Relaxed structures: Sr3SeTe2

One point defect at a time was put into Sr3SeTe2: Sr vacancy (next to 3 Se and 3 Te); Sr vacancy (next to 6 Te); Se vacancy. The perfect cell has 24 atoms. Its lattice was held, and the atoms relaxed.

A neutral Sr vacancy (next to 3 Se and 3 Te) in Sr3SeTe2 (P-6m2), 24-atom cell, spin-polarized, relaxed in r2SCAN (VASP):
{"group": "P3m1", "cell": {"a": 9.115, "c": 11.897}, "sites": [["Se", "1b", "1/3", "2/3", 0.9963], ["Se", "3d", 0.3572, 0.1786, 0.9926], ["Sr", "1a", 0, 0, 0.8861], ["Sr", "1b", "1/3", "2/3", 0.5135], ["Sr", "3d", 0.3312, 0.1656, 0.4976], ["Sr", "3d", 0.5013, 0.0027, 0.1515], ["Sr", "3d", 0.5018, 0.0036, 0.8397], ["Te", "1c", "2/3", "1/3", 0.325], ["Te", "1c", "2/3", "1/3", 0.6659], ["Te", "3d", 0.1609, 0.3219, 0.6776], ["Te", "3d", 0.1691, 0.3383, 0.3262]]}

A neutral Sr vacancy (next to 3 Se and 3 Te) in Sr3SeTe2 (P-6m2), 24-atom cell, spin-polarized, relaxed in PBEsol (VASP):
{"group": "P3m1", "cell": {"a": 8.985, "c": 11.757}, "sites": [["Se", "1b", "1/3", "2/3", 0.9963], ["Se", "3d", 0.3585, 0.1792, 0.9928], ["Sr", "1a", 0, 0, 0.8857], ["Sr", "1b", "1/3", "2/3", 0.5105], ["Sr", "3d", 0.3305, 0.1652, 0.4974], ["Sr", "3d", 0.5006, 0.0012, 0.1526], ["Sr", "3d", 0.5016, 0.0031, 0.8392], ["Te", "1c", "2/3", "1/3", 0.3252], ["Te", "1c", "2/3", "1/3", 0.6654], ["Te", "3d", 0.16, 0.32, 0.6777], ["Te", "3d", 0.1683, 0.3366, 0.3267]]}

A neutral Sr vacancy (next to 6 Te) in Sr3SeTe2 (P-6m2), 24-atom cell, spin-polarized, relaxed in r2SCAN (VASP):
{"group": "P-6m2", "cell": {"a": 9.115, "c": 11.897}, "sites": [["Se", "1a", 0, 0, 0], ["Se", "3j", 0.0002, 0.5001, 0], ["Sr", "2i", "2/3", "1/3", 0.1551], ["Sr", "3k", 0.0015, 0.5008, 0.5], ["Sr", "6n", 0.1659, 0.3319, 0.1586], ["Te", "2h", "1/3", "2/3", 0.3249], ["Te", "6n", 0.3362, 0.1681, 0.3265]]}

A neutral Sr vacancy (next to 6 Te) in Sr3SeTe2 (P-6m2), 24-atom cell, spin-polarized, relaxed in PBEsol (VASP) (doubtful):
{"group": "P-6m2", "cell": {"a": 8.985, "c": 11.757}, "sites": [["Se", "1a", 0, 0, 0], ["Se", "3j", 0.0005, 0.5002, 0], ["Sr", "2i", "2/3", "1/3", 0.1559], ["Sr", "3k", 0.0009, 0.5004, 0.5], ["Sr", "6n", 0.1658, 0.3317, 0.1587], ["Te", "2h", "1/3", "2/3", 0.3255], ["Te", "6n", 0.335, 0.1675, 0.3279]]}

A neutral Se vacancy in Sr3SeTe2 (P-6m2), 24-atom cell, spin-polarized, relaxed in r2SCAN (VASP):
{"group": "P-6m2", "cell": {"a": 9.115, "c": 11.897}, "sites": [["Se", "3j", 0.0011, 0.5006, 0], ["Sr", "1b", 0, 0, 0.5], ["Sr", "2i", "2/3", "1/3", 0.1571], ["Sr", "3k", 0.5007, 0.0014, 0.5], ["Sr", "6n", 0.168, 0.336, 0.1586], ["Te", "2h", "1/3", "2/3", 0.3271], ["Te", "6n", 0.3335, 0.1668, 0.3261]]}

A neutral Se vacancy in Sr3SeTe2 (P-6m2), 24-atom cell, spin-polarized, relaxed in PBEsol (VASP):
{"group": "P-6m2", "cell": {"a": 8.985, "c": 11.757}, "sites": [["Se", "3j", 0.0018, 0.5009, 0], ["Sr", "1b", 0, 0, 0.5], ["Sr", "2i", "2/3", "1/3", 0.1573], ["Sr", "3k", 0.501, 0.002, 0.5], ["Sr", "6n", 0.1689, 0.3378, 0.1597], ["Te", "2h", "1/3", "2/3", 0.3283], ["Te", "6n", 0.3334, 0.1667, 0.3262]]}
